Relaxed structures from a DFT study of Rh on Mo's site in free-standing monolayer 2H-MoSe2

They can include metastable forms and reference structures, such as a clean host or a free molecule. Learned potentials proposed many of the starting structures, and made any amorphous part.

A slab (Mo35RhSe72, charge +1), relaxed in r2SCAN+rVV10:
108
Lattice="19.822 0 0 -9.911 17.1663 0 0 0 19" pbc="T T F"
Se -0.002 2.005 7.644
Se -8.175 16.162 7.644
Se 3.335 1.925 7.679
Se 6.633 1.915 7.717
Se 9.929 1.912 7.744
Se -1.665 4.786 7.729
Se 1.663 4.813 7.697
Se 4.975 4.786 7.717
Se 8.276 4.777 7.74
Se -3.313 7.628 7.745
Se -0.003 7.642 7.729
Se 3.313 7.643 7.731
Se 6.621 7.642 7.744
Se -4.961 10.482 7.745
Se -1.654 10.489 7.738
Se 1.653 10.494 7.742
Se -6.599 13.331 7.729
Se -3.294 13.342 7.729
Se 0.004 13.35 7.742
Se -4.911 16.199 7.696
Se -1.635 16.213 7.731
Se 13.228 1.908 7.764
Se 16.525 1.855 7.795
Se 11.57 4.769 7.755
Se 14.864 4.752 7.759
Se 9.916 7.635 7.755
Se 13.21 7.626 7.755
Se 4.958 10.496 7.752
Se 8.267 10.501 7.764
Se 11.548 10.496 7.759
Se 3.301 13.349 7.757
Se 6.606 13.362 7.807
Se 9.87 13.382 7.794
Se 1.659 16.211 7.752
Se 4.965 16.205 7.807
Se 8.288 16.229 7.896
Rh 0.223 0.128 9.15
Mo 1.659 2.885 9.324
Mo -6.582 17.159 9.324
Mo 6.613 0.006 9.376
Mo 9.911 0.003 9.4
Mo 13.2 0.004 9.423
Mo -1.637 2.883 9.396
Mo 4.967 2.867 9.36
Mo 8.268 2.865 9.392
Mo 11.57 2.863 9.415
Mo 14.878 2.854 9.432
Mo 0.005 5.728 9.378
Mo 3.313 5.724 9.376
Mo 6.615 5.726 9.392
Mo 9.917 5.725 9.41
Mo 13.219 5.72 9.416
Mo 16.515 5.72 9.404
Mo -1.654 8.582 9.396
Mo 1.652 8.581 9.392
Mo 4.959 8.581 9.401
Mo 8.265 8.587 9.415
Mo 11.563 8.586 9.416
Mo 14.863 8.581 9.408
Mo -3.306 11.442 9.396
Mo -0.005 11.441 9.399
Mo 3.298 11.44 9.41
Mo 6.604 11.429 9.423
Mo 13.212 11.442 9.404
Mo 9.911 11.457 9.432
Mo -8.233 14.306 9.395
Mo -4.947 14.306 9.377
Mo -1.653 14.306 9.391
Mo 1.646 14.301 9.41
Mo 4.925 14.287 9.451
Mo 8.224 14.314 9.513
Mo 6.598 17.13 9.514
Se 0 1.856 10.938
Se -8.303 16.238 10.937
Se 3.298 1.904 10.988
Se 6.603 1.912 11.035
Se 1.658 4.755 11.023
Se 4.958 4.761 11.035
Se 0.004 7.626 11.047
Se 3.303 7.619 11.047
Se -3.305 13.356 11.047
Se -4.963 16.223 11.023
Se -1.661 16.217 11.047
Se 9.907 1.909 11.061
Se 13.215 1.911 11.085
Se 16.548 1.912 11.102
Se -1.636 4.786 11.052
Se 8.259 4.768 11.057
Se 11.563 4.77 11.073
Se 14.873 4.771 11.077
Se -3.301 7.63 11.061
Se 6.608 7.624 11.061
Se 9.913 7.628 11.073
Se 13.217 7.63 11.072
Se -4.953 10.492 11.061
Se -1.656 10.488 11.056
Se 1.642 10.479 11.058
Se 4.944 10.475 11.071
Se 8.263 10.488 11.085
Se 11.569 10.494 11.077
Se -0.014 13.348 11.058
Se 3.268 13.33 11.088
Se 6.561 13.31 11.109
Se -6.584 13.356 11.051
Se 9.93 13.374 11.101
Se 1.633 16.21 11.071
Se 4.896 16.192 11.109
Se 7.992 16.058 11.356

A slab (Mo35RhSe72, charge +2, net moment 1 μB), relaxed in HSE06:
108
Lattice="19.6876 0 0 -9.8438 17.05 0 0 0 19" pbc="T T F"
Se 3.28 1.884 7.848
Se 6.564 1.895 7.846
Se 9.834 1.899 7.846
Se 13.097 1.904 7.847
Se 16.355 1.924 7.839
Se 1.629 4.721 7.842
Se 4.92 4.73 7.849
Se 8.197 4.739 7.847
Se 11.47 4.744 7.847
Se -1.65 4.752 7.825
Se 14.744 4.755 7.847
Se -3.285 7.577 7.848
Se 6.563 7.578 7.846
Se 9.838 7.582 7.847
Se 13.116 7.584 7.846
Se -4.913 10.41 7.848
Se -1.631 10.411 7.848
Se 1.65 10.414 7.848
Se 8.208 10.424 7.849
Se 11.485 10.418 7.846
Se -6.525 13.234 7.842
Se -3.258 13.248 7.846
Se 0.012 13.257 7.848
Se 6.569 13.278 7.843
Se 9.852 13.267 7.849
Se -8.118 16.053 7.842
Se -4.879 16.084 7.842
Se -1.628 16.1 7.848
Se 1.639 16.106 7.848
Se 4.903 16.103 7.826
Se -0.041 1.833 7.917
Se 0.003 7.569 7.852
Se 3.285 7.568 7.85
Se 4.932 10.422 7.851
Se 3.29 13.263 7.853
Se 8.236 16.169 7.917
Mo 6.576 0.001 9.501
Mo 9.845 0.005 9.501
Mo 13.121 0.005 9.5
Mo 16.325 0.042 9.5
Mo 1.634 2.836 9.5
Mo 4.92 2.831 9.5
Mo 8.196 2.844 9.5
Mo 11.466 2.849 9.5
Mo 14.73 2.862 9.5
Mo 17.969 2.891 9.5
Mo -0.008 5.663 9.5
Mo 3.273 5.665 9.5
Mo 6.557 5.684 9.5
Mo 9.834 5.689 9.5
Mo 13.109 5.695 9.5
Mo 16.4 5.684 9.5
Mo -1.641 8.517 9.5
Mo 1.647 8.518 9.5
Mo 4.928 8.521 9.5
Mo 8.2 8.529 9.5
Mo 11.479 8.53 9.5
Mo 14.762 8.521 9.5
Mo -6.557 11.355 9.501
Mo -3.271 11.358 9.501
Mo 0.01 11.361 9.5
Mo 3.291 11.365 9.5
Mo 6.574 11.383 9.5
Mo 9.852 11.374 9.501
Mo -8.156 14.192 9.501
Mo -4.896 14.193 9.501
Mo -1.628 14.204 9.501
Mo 1.647 14.212 9.501
Mo 4.936 14.225 9.5
Mo 8.205 14.217 9.5
Rh -9.67 16.949 9.5
Mo -6.525 17.017 9.5
Se -0.041 1.833 11.083
Se 0.003 7.569 11.148
Se 3.284 7.568 11.149
Se 4.932 10.421 11.15
Se 3.29 13.263 11.148
Se 8.236 16.169 11.083
Se 3.28 1.884 11.152
Se 6.564 1.895 11.155
Se 9.834 1.899 11.155
Se 13.097 1.904 11.154
Se 16.355 1.924 11.16
Se 1.629 4.721 11.157
Se 4.92 4.73 11.151
Se 8.197 4.74 11.153
Se 11.47 4.744 11.154
Se -1.65 4.752 11.174
Se 14.744 4.756 11.153
Se -3.285 7.577 11.152
Se 6.563 7.578 11.155
Se 9.838 7.582 11.153
Se 13.116 7.584 11.155
Se -4.913 10.409 11.153
Se -1.631 10.411 11.152
Se 1.65 10.414 11.152
Se 8.208 10.424 11.151
Se 11.485 10.418 11.155
Se -6.525 13.234 11.159
Se -3.258 13.248 11.156
Se 0.012 13.256 11.153
Se 6.569 13.278 11.158
Se 9.852 13.267 11.152
Se -8.118 16.054 11.158
Se -4.88 16.084 11.159
Se -1.628 16.1 11.153
Se 1.639 16.106 11.153
Se 4.903 16.103 11.175

A slab (Mo35RhSe72, charge +1, net moment 2 μB), relaxed in HSE06:
108
Lattice="19.6876 0 0 -9.8438 17.05 0 0 0 19" pbc="T T F"
Se 3.313 1.901 7.846
Se 6.579 1.9 7.848
Se 9.844 1.9 7.847
Se 13.109 1.9 7.849
Se 16.374 1.901 7.846
Se -1.638 4.733 7.831
Se 1.637 4.733 7.831
Se 4.93 4.747 7.849
Se 8.207 4.745 7.848
Se 11.481 4.745 7.849
Se 14.757 4.747 7.849
Se -3.283 7.573 7.85
Se 3.282 7.573 7.849
Se 6.566 7.585 7.847
Se 9.844 7.587 7.849
Se 13.121 7.585 7.848
Se -4.92 10.417 7.849
Se -1.639 10.412 7.848
Se 1.638 10.412 7.848
Se 4.919 10.416 7.849
Se 8.204 10.428 7.849
Se 11.483 10.428 7.849
Se -6.543 13.257 7.843
Se -3.27 13.253 7.849
Se 0 13.255 7.848
Se 3.269 13.253 7.85
Se 6.542 13.257 7.843
Se -4.879 16.089 7.83
Se -1.63 16.102 7.847
Se 1.63 16.102 7.848
Se 4.879 16.089 7.831
Se -0.001 1.784 7.943
Se 0 7.567 7.854
Se 9.843 13.279 7.854
Se -8.152 16.109 7.876
Se 8.151 16.108 7.875
Mo 3.375 0.013 9.5
Mo 6.578 -0.001 9.5
Mo 9.844 0.004 9.5
Mo 13.109 -0.001 9.5
Mo 16.313 0.013 9.5
Mo 8.21 2.849 9.5
Mo 11.477 2.849 9.5
Mo 1.69 2.87 9.5
Mo 4.942 2.853 9.5
Mo 14.745 2.853 9.5
Mo 17.997 2.87 9.5
Mo -3.277 5.678 9.5
Mo 0 5.661 9.5
Mo 3.277 5.678 9.5
Mo 6.567 5.693 9.5
Mo 9.844 5.693 9.5
Mo 13.12 5.694 9.5
Mo -1.643 8.519 9.5
Mo 1.643 8.518 9.5
Mo 4.924 8.523 9.5
Mo 8.204 8.534 9.5
Mo 11.483 8.535 9.5
Mo 14.764 8.524 9.5
Mo -6.559 11.37 9.5
Mo -3.277 11.36 9.5
Mo 0 11.36 9.5
Mo 3.277 11.36 9.5
Mo 6.559 11.369 9.5
Mo 9.843 11.38 9.5
Mo -8.169 14.206 9.5
Mo -4.908 14.208 9.5
Mo -1.634 14.207 9.5
Mo 1.634 14.207 9.5
Mo 4.907 14.207 9.5
Mo 8.168 14.206 9.5
Rh 9.842 16.861 9.5
Se 0 1.784 11.056
Se 0 7.567 11.146
Se 9.843 13.279 11.146
Se -8.152 16.109 11.124
Se 8.151 16.108 11.126
Se 3.313 1.902 11.154
Se 6.579 1.9 11.151
Se 9.843 1.9 11.153
Se 13.108 1.9 11.152
Se 16.374 1.901 11.154
Se -1.637 4.733 11.169
Se 1.637 4.733 11.168
Se 4.93 4.747 11.15
Se 8.206 4.745 11.151
Se 11.481 4.745 11.152
Se 14.757 4.747 11.151
Se -3.283 7.574 11.15
Se 3.283 7.573 11.15
Se 6.566 7.585 11.152
Se 9.844 7.587 11.151
Se 13.121 7.585 11.153
Se -4.92 10.417 11.151
Se -1.639 10.412 11.152
Se 1.638 10.411 11.152
Se 4.919 10.416 11.151
Se 8.204 10.428 11.151
Se 11.483 10.428 11.151
Se -6.543 13.257 11.157
Se -3.27 13.253 11.151
Se 0 13.255 11.152
Se 3.269 13.253 11.151
Se 6.542 13.257 11.157
Se -4.88 16.089 11.17
Se -1.63 16.102 11.153
Se 1.63 16.102 11.153
Se 4.879 16.089 11.17

A slab (Mo35RhSe72, charge +1), relaxed in HSE06:
108
Lattice="19.6876 0 0 -9.8438 17.05 0 0 0 19" pbc="T T F"
Se 3.376 1.949 7.825
Se 6.607 1.905 7.85
Se 9.861 1.898 7.847
Se 13.128 1.891 7.846
Se -1.617 4.701 7.844
Se 1.661 4.732 7.829
Se 8.226 4.749 7.847
Se 11.498 4.74 7.849
Se 4.954 4.769 7.85
Se 3.283 7.576 7.846
Se 6.574 7.591 7.847
Se 9.854 7.587 7.849
Se 13.129 7.58 7.847
Se -1.655 10.411 7.849
Se 1.623 10.405 7.849
Se 4.904 10.405 7.847
Se 8.202 10.424 7.846
Se 3.245 13.24 7.844
Se 6.507 13.221 7.843
Se -6.581 13.298 7.844
Se -0.021 13.253 7.849
Se 8.066 16.024 7.821
Se -4.915 16.122 7.829
Se -1.641 16.105 7.846
Se 1.619 16.095 7.847
Se 4.86 16.075 7.843
Se 0.074 1.781 7.944
Se 16.417 1.873 7.853
Se 14.776 4.723 7.851
Se -3.281 7.561 7.853
Se -0.001 7.557 7.856
Se -4.936 10.428 7.853
Se 11.479 10.434 7.851
Se -3.3 13.27 7.856
Se 9.831 13.281 7.853
Se -8.264 16.223 7.944
Mo 6.573 0.001 9.5
Mo 9.84 0.001 9.5
Mo 3.374 0.111 9.5
Mo -1.615 2.817 9.5
Mo 11.5 2.843 9.5
Mo 14.773 2.824 9.5
Mo 1.783 2.866 9.5
Mo 4.98 2.875 9.5
Mo 8.236 2.854 9.5
Mo 0.011 5.649 9.5
Mo -3.264 5.654 9.5
Mo 3.288 5.692 9.5
Mo 6.59 5.705 9.5
Mo 9.861 5.693 9.5
Mo 13.137 5.684 9.5
Mo -1.645 8.514 9.5
Mo 1.64 8.513 9.5
Mo 4.921 8.521 9.5
Mo 8.212 8.538 9.5
Mo 11.491 8.535 9.5
Mo 14.762 8.523 9.5
Mo 6.547 11.347 9.5
Mo -6.579 11.396 9.5
Mo -3.293 11.368 9.5
Mo -0.016 11.357 9.5
Mo 3.262 11.353 9.5
Mo 9.832 11.382 9.5
Mo -8.211 14.242 9.5
Mo -4.946 14.235 9.5
Mo -1.651 14.214 9.5
Mo 1.619 14.198 9.5
Mo 4.877 14.182 9.5
Mo 8.131 14.186 9.5
Rh 9.574 16.894 9.5
Mo 3.257 17.046 9.5
Mo 6.508 16.999 9.5
Se 0.073 1.781 11.056
Se 16.417 1.873 11.147
Se 14.776 4.724 11.149
Se -3.281 7.561 11.146
Se -0.001 7.557 11.144
Se -4.936 10.428 11.147
Se 11.479 10.434 11.149
Se -3.3 13.27 11.144
Se 9.831 13.281 11.147
Se -8.264 16.223 11.056
Se 3.376 1.949 11.175
Se 6.607 1.905 11.15
Se 9.861 1.898 11.153
Se 13.128 1.891 11.154
Se -1.618 4.701 11.156
Se 1.661 4.732 11.171
Se 8.226 4.749 11.152
Se 11.498 4.74 11.151
Se 4.954 4.769 11.15
Se 3.283 7.576 11.154
Se 6.575 7.591 11.153
Se 9.854 7.587 11.151
Se 13.129 7.58 11.153
Se -1.655 10.411 11.151
Se 1.623 10.405 11.151
Se 4.905 10.405 11.153
Se 8.202 10.424 11.154
Se 3.245 13.24 11.156
Se 6.507 13.221 11.157
Se -6.581 13.298 11.156
Se -0.021 13.253 11.151
Se 8.067 16.024 11.179
Se -4.915 16.122 11.171
Se -1.641 16.105 11.154
Se 1.619 16.095 11.153
Se 4.86 16.075 11.157

A slab (Mo35RhSe72, charge +1), relaxed in HSE06:
108
Lattice="19.6876 0 0 -9.8438 17.05 0 0 0 19" pbc="T T F"
Se 3.313 1.9 7.846
Se 6.578 1.9 7.849
Se 9.843 1.9 7.847
Se 13.109 1.9 7.849
Se 16.374 1.9 7.846
Se -1.637 4.735 7.83
Se 1.637 4.735 7.831
Se 4.93 4.747 7.849
Se 8.206 4.745 7.849
Se 11.481 4.744 7.849
Se 14.757 4.747 7.849
Se -3.283 7.574 7.849
Se 3.282 7.574 7.849
Se 6.566 7.585 7.847
Se 9.844 7.586 7.849
Se 13.121 7.585 7.847
Se -4.919 10.416 7.849
Se -1.639 10.412 7.848
Se 1.638 10.412 7.848
Se 4.919 10.416 7.849
Se 8.204 10.427 7.849
Se 11.483 10.427 7.849
Se -6.542 13.255 7.843
Se -3.27 13.253 7.849
Se 0 13.255 7.848
Se 3.269 13.253 7.849
Se 6.542 13.256 7.843
Se -4.88 16.089 7.831
Se -1.63 16.102 7.847
Se 1.63 16.102 7.847
Se 4.879 16.089 7.831
Se 0 1.78 7.947
Se 0 7.568 7.854
Se 9.844 13.277 7.854
Se -8.151 16.106 7.874
Se 8.151 16.107 7.874
Mo 3.374 0.012 9.5
Mo 6.578 -0.001 9.5
Mo 9.843 0.005 9.5
Mo 13.109 -0.001 9.5
Mo 16.312 0.012 9.5
Mo 8.21 2.849 9.5
Mo 11.477 2.849 9.5
Mo 1.69 2.873 9.5
Mo 4.941 2.853 9.5
Mo 14.745 2.853 9.5
Mo 17.997 2.873 9.5
Mo -3.278 5.679 9.5
Mo 0 5.662 9.5
Mo 3.277 5.679 9.5
Mo 6.567 5.693 9.5
Mo 9.843 5.693 9.5
Mo 13.12 5.693 9.5
Mo -1.643 8.519 9.5
Mo 1.642 8.519 9.5
Mo 4.923 8.524 9.5
Mo 8.204 8.534 9.5
Mo 11.483 8.534 9.5
Mo 14.764 8.523 9.5
Mo -6.559 11.369 9.5
Mo -3.278 11.36 9.5
Mo 0 11.36 9.5
Mo 3.277 11.36 9.5
Mo 6.559 11.369 9.5
Mo 9.844 11.379 9.5
Mo -8.168 14.204 9.5
Mo -4.908 14.207 9.5
Mo -1.635 14.207 9.5
Mo 1.634 14.207 9.5
Mo 4.907 14.207 9.5
Mo 8.169 14.205 9.5
Rh 9.845 16.854 9.5
Se 0 1.78 11.053
Se 0 7.568 11.146
Se 9.844 13.277 11.146
Se -8.151 16.106 11.126
Se 8.151 16.107 11.125
Se 3.313 1.9 11.154
Se 6.578 1.9 11.151
Se 9.843 1.9 11.153
Se 13.109 1.9 11.151
Se 16.374 1.9 11.154
Se -1.637 4.735 11.17
Se 1.637 4.735 11.169
Se 4.93 4.747 11.151
Se 8.206 4.745 11.151
Se 11.481 4.744 11.151
Se 14.757 4.747 11.151
Se -3.283 7.574 11.151
Se 3.282 7.574 11.15
Se 6.566 7.585 11.153
Se 9.844 7.586 11.151
Se 13.121 7.584 11.153
Se -4.919 10.416 11.151
Se -1.639 10.412 11.152
Se 1.638 10.412 11.152
Se 4.919 10.416 11.151
Se 8.204 10.427 11.151
Se 11.483 10.427 11.151
Se -6.542 13.256 11.157
Se -3.27 13.253 11.151
Se 0 13.255 11.152
Se 3.269 13.253 11.151
Se 6.542 13.256 11.157
Se -4.88 16.089 11.169
Se -1.63 16.102 11.153
Se 1.63 16.102 11.153
Se 4.879 16.089 11.169

A slab (Mo35RhSe72, net moment 1 μB), relaxed in HSE06:
108
Lattice="19.6876 0 0 -9.8438 17.05 0 0 0 19" pbc="T T F"
Se 3.348 1.935 7.833
Se 9.856 1.895 7.849
Se 13.13 1.891 7.848
Se -1.623 4.73 7.839
Se 8.218 4.742 7.849
Se 1.657 4.756 7.824
Se 3.284 7.584 7.846
Se 6.571 7.585 7.848
Se 13.131 7.577 7.849
Se -1.647 10.416 7.848
Se 1.629 10.413 7.848
Se 4.909 10.408 7.847
Se 8.203 10.418 7.848
Se 3.252 13.245 7.845
Se 6.512 13.225 7.841
Se -6.556 13.274 7.825
Se -0.013 13.255 7.848
Se 8.084 16.022 7.817
Se -4.924 16.109 7.831
Se -1.643 16.102 7.847
Se 1.625 16.096 7.848
Se 4.878 16.081 7.847
Se 0.056 1.83 7.936
Se 6.593 1.897 7.852
Se 16.422 1.882 7.856
Se 11.495 4.737 7.85
Se 14.777 4.728 7.854
Se 4.942 4.761 7.852
Se -3.278 7.571 7.851
Se 0.001 7.572 7.855
Se 9.853 7.582 7.851
Se -4.924 10.421 7.852
Se 11.488 10.425 7.853
Se -3.29 13.266 7.856
Se 9.827 13.267 7.858
Se -8.313 16.201 7.969
Mo 9.84 -0.001 9.5
Mo 3.361 0.081 9.499
Mo 8.226 2.847 9.5
Mo 11.497 2.84 9.5
Mo 14.774 2.829 9.5
Mo -1.625 2.86 9.5
Mo 1.763 2.904 9.5
Mo 4.964 2.865 9.5
Mo -3.264 5.673 9.5
Mo 0.01 5.67 9.5
Mo 3.282 5.701 9.5
Mo 6.581 5.698 9.5
Mo 9.856 5.687 9.5
Mo 13.136 5.682 9.5
Mo -4.92 8.522 9.5
Mo -1.642 8.523 9.5
Mo 1.644 8.524 9.5
Mo 4.922 8.523 9.5
Mo 8.209 8.53 9.5
Mo 11.493 8.528 9.5
Mo 6.547 11.35 9.5
Mo -6.56 11.383 9.5
Mo -3.284 11.365 9.5
Mo -0.009 11.362 9.5
Mo 3.267 11.357 9.5
Mo 9.841 11.365 9.5
Mo -8.172 14.173 9.499
Mo -4.939 14.221 9.5
Mo -1.643 14.211 9.5
Mo 1.625 14.201 9.5
Mo 4.886 14.184 9.5
Mo 8.136 14.159 9.5
Mo -3.277 17.041 9.5
Mo 3.262 17.045 9.5
Mo 6.518 17.014 9.5
Rh 9.55 16.991 9.5
Se -8.313 16.201 11.03
Se 0.055 1.83 11.063
Se 6.593 1.897 11.147
Se 16.422 1.881 11.143
Se 11.495 4.737 11.149
Se 14.777 4.728 11.146
Se 4.942 4.761 11.147
Se -3.278 7.571 11.149
Se 0.001 7.572 11.145
Se 9.853 7.582 11.149
Se -4.924 10.421 11.148
Se 11.488 10.425 11.147
Se -3.29 13.266 11.143
Se 9.827 13.267 11.141
Se 3.348 1.935 11.166
Se 9.856 1.895 11.151
Se 13.13 1.891 11.152
Se -1.623 4.73 11.161
Se 8.218 4.742 11.15
Se 1.657 4.756 11.175
Se 3.284 7.584 11.154
Se 6.571 7.585 11.151
Se 13.131 7.577 11.151
Se -1.647 10.416 11.152
Se 1.629 10.413 11.152
Se 4.909 10.408 11.152
Se 8.203 10.418 11.151
Se 3.252 13.245 11.155
Se 6.512 13.225 11.159
Se -6.556 13.274 11.174
Se -0.013 13.255 11.152
Se 8.084 16.021 11.183
Se -4.924 16.109 11.168
Se -1.643 16.102 11.152
Se 1.625 16.096 11.151
Se 4.878 16.081 11.152

A slab (Mo35RhSe72, net moment 3 μB), relaxed in HSE06:
108
Lattice="19.6876 0 0 -9.8438 17.05 0 0 0 19" pbc="T T F"
Se 9.844 1.894 7.849
Se -1.639 4.763 7.834
Se 1.64 4.762 7.834
Se -3.282 7.583 7.849
Se 3.283 7.583 7.849
Se 6.563 7.577 7.849
Se 13.125 7.577 7.849
Se -4.917 10.415 7.849
Se -1.639 10.42 7.848
Se 1.639 10.42 7.848
Se 4.918 10.415 7.849
Se -6.539 13.249 7.834
Se 6.54 13.249 7.834
Se 0 13.259 7.848
Se -4.899 16.088 7.834
Se -1.635 16.101 7.849
Se 1.636 16.101 7.849
Se 4.9 16.088 7.834
Se 0 1.897 7.897
Se 3.289 1.898 7.853
Se 6.568 1.893 7.851
Se 13.12 1.893 7.851
Se 16.4 1.898 7.854
Se 4.924 4.741 7.851
Se 8.204 4.736 7.85
Se 11.484 4.736 7.85
Se 14.764 4.741 7.851
Se 0 7.588 7.851
Se 9.844 7.577 7.85
Se 8.2 10.415 7.851
Se 11.488 10.415 7.851
Se -3.272 13.256 7.85
Se 3.273 13.256 7.851
Se 9.844 13.253 7.853
Se -8.199 16.1 7.896
Se 8.201 16.102 7.898
Rh 0.004 -0.002 9.502
Mo 3.349 0 9.5
Mo 9.844 0 9.5
Mo 16.338 -0.001 9.5
Mo 4.931 2.846 9.5
Mo 8.207 2.841 9.5
Mo 11.482 2.841 9.5
Mo 14.758 2.846 9.5
Mo -1.674 2.902 9.5
Mo 1.675 2.9 9.5
Mo -3.279 5.692 9.5
Mo 0 5.694 9.5
Mo 3.279 5.692 9.5
Mo 6.564 5.686 9.5
Mo 9.844 5.683 9.5
Mo 13.124 5.686 9.5
Mo -4.922 8.525 9.5
Mo -1.642 8.53 9.5
Mo 1.643 8.53 9.5
Mo 4.923 8.525 9.5
Mo 8.202 8.522 9.5
Mo 11.487 8.522 9.5
Mo -6.553 11.364 9.5
Mo -3.277 11.362 9.5
Mo 0 11.366 9.5
Mo 3.278 11.362 9.5
Mo 6.554 11.364 9.5
Mo 9.844 11.357 9.5
Mo -8.169 14.149 9.5
Mo 8.17 14.149 9.5
Mo -4.912 14.203 9.5
Mo -1.635 14.207 9.5
Mo 1.635 14.207 9.5
Mo 4.913 14.203 9.5
Mo -3.274 17.043 9.5
Mo 3.275 17.043 9.5
Se 0 1.896 11.102
Se 3.289 1.898 11.147
Se 6.568 1.894 11.149
Se 13.12 1.893 11.149
Se 16.4 1.898 11.146
Se 4.924 4.741 11.149
Se 8.204 4.736 11.15
Se 11.484 4.736 11.15
Se 14.764 4.741 11.149
Se 0 7.588 11.15
Se 9.844 7.577 11.15
Se 8.2 10.415 11.149
Se 11.488 10.415 11.149
Se -3.272 13.256 11.15
Se 3.273 13.256 11.15
Se 9.844 13.253 11.147
Se -8.2 16.101 11.104
Se 8.202 16.102 11.102
Se 9.844 1.895 11.151
Se -1.639 4.763 11.166
Se 1.64 4.762 11.166
Se -3.282 7.583 11.151
Se 3.283 7.583 11.151
Se 6.563 7.577 11.151
Se 13.125 7.577 11.151
Se -4.917 10.415 11.151
Se -1.639 10.42 11.152
Se 1.639 10.42 11.152
Se 4.918 10.415 11.151
Se -6.539 13.249 11.166
Se 6.54 13.249 11.166
Se 0 13.259 11.152
Se -4.899 16.088 11.166
Se -1.635 16.101 11.151
Se 1.636 16.101 11.151
Se 4.9 16.088 11.166

A slab (Mo35RhSe72, net moment 1 μB), relaxed in HSE06:
108
Lattice="19.6876 0 0 -9.8438 17.05 0 0 0 19" pbc="T T F"
Se 9.845 1.895 7.849
Se -1.637 4.758 7.835
Se 1.64 4.764 7.833
Se -3.282 7.582 7.849
Se 3.283 7.584 7.849
Se 6.564 7.578 7.849
Se 13.125 7.578 7.849
Se -4.918 10.417 7.849
Se -1.639 10.42 7.848
Se 1.639 10.421 7.848
Se 4.917 10.416 7.848
Se 6.539 13.25 7.833
Se -6.542 13.253 7.836
Se 0 13.259 7.848
Se -4.897 16.088 7.833
Se -1.634 16.101 7.849
Se 1.636 16.101 7.849
Se 4.901 16.088 7.833
Se 0.006 1.896 7.895
Se 3.293 1.901 7.852
Se 6.57 1.894 7.851
Se 13.12 1.893 7.851
Se 16.399 1.898 7.852
Se 4.925 4.743 7.851
Se 8.206 4.737 7.85
Se 11.485 4.737 7.85
Se 14.765 4.74 7.851
Se 0 7.588 7.851
Se 9.845 7.578 7.85
Se 8.199 10.416 7.851
Se 11.488 10.416 7.851
Se -3.272 13.256 7.851
Se 3.273 13.256 7.851
Se 9.844 13.252 7.851
Se -8.197 16.107 7.894
Se 8.212 16.108 7.905
Rh 0.009 0.004 9.501
Mo 3.356 0.004 9.5
Mo 9.845 0 9.5
Mo 16.337 0.001 9.5
Mo 4.933 2.848 9.5
Mo 8.208 2.842 9.5
Mo 11.483 2.842 9.5
Mo 14.758 2.845 9.5
Mo 1.682 2.904 9.5
Mo 18.009 2.895 9.5
Mo -3.277 5.691 9.5
Mo 0.002 5.693 9.5
Mo 3.279 5.694 9.5
Mo 6.565 5.687 9.5
Mo 9.845 5.684 9.5
Mo 13.125 5.686 9.5
Mo -4.922 8.525 9.5
Mo -1.642 8.53 9.5
Mo 1.643 8.531 9.5
Mo 4.923 8.525 9.5
Mo 8.203 8.523 9.5
Mo 11.487 8.523 9.5
Mo -6.554 11.366 9.5
Mo -3.278 11.363 9.5
Mo 0 11.367 9.5
Mo 3.278 11.362 9.5
Mo 6.552 11.365 9.5
Mo 9.843 11.358 9.5
Mo 8.17 14.146 9.5
Mo 11.511 14.149 9.5
Mo -4.912 14.205 9.5
Mo -1.634 14.207 9.5
Mo 1.635 14.207 9.5
Mo 4.915 14.204 9.5
Mo -3.273 17.043 9.5
Mo 3.275 17.042 9.5
Se 0.006 1.896 11.105
Se 3.293 1.901 11.147
Se 6.57 1.894 11.149
Se 13.12 1.893 11.149
Se 16.399 1.898 11.149
Se 4.925 4.743 11.148
Se 8.205 4.737 11.149
Se 11.485 4.737 11.15
Se 14.765 4.741 11.149
Se 0 7.588 11.149
Se 9.845 7.578 11.15
Se 8.199 10.416 11.149
Se 11.488 10.416 11.149
Se -3.272 13.256 11.15
Se 3.273 13.256 11.149
Se 9.844 13.252 11.149
Se -8.198 16.107 11.105
Se 8.212 16.107 11.095
Se 9.845 1.895 11.151
Se -1.637 4.759 11.165
Se 1.64 4.763 11.167
Se -3.282 7.582 11.151
Se 3.283 7.584 11.151
Se 6.564 7.578 11.151
Se 13.125 7.578 11.151
Se -4.918 10.417 11.151
Se -1.639 10.42 11.152
Se 1.639 10.42 11.152
Se 4.917 10.416 11.151
Se 6.539 13.249 11.167
Se -6.542 13.253 11.164
Se 0 13.259 11.152
Se -4.897 16.088 11.167
Se -1.634 16.101 11.151
Se 1.636 16.101 11.151
Se 4.901 16.088 11.167
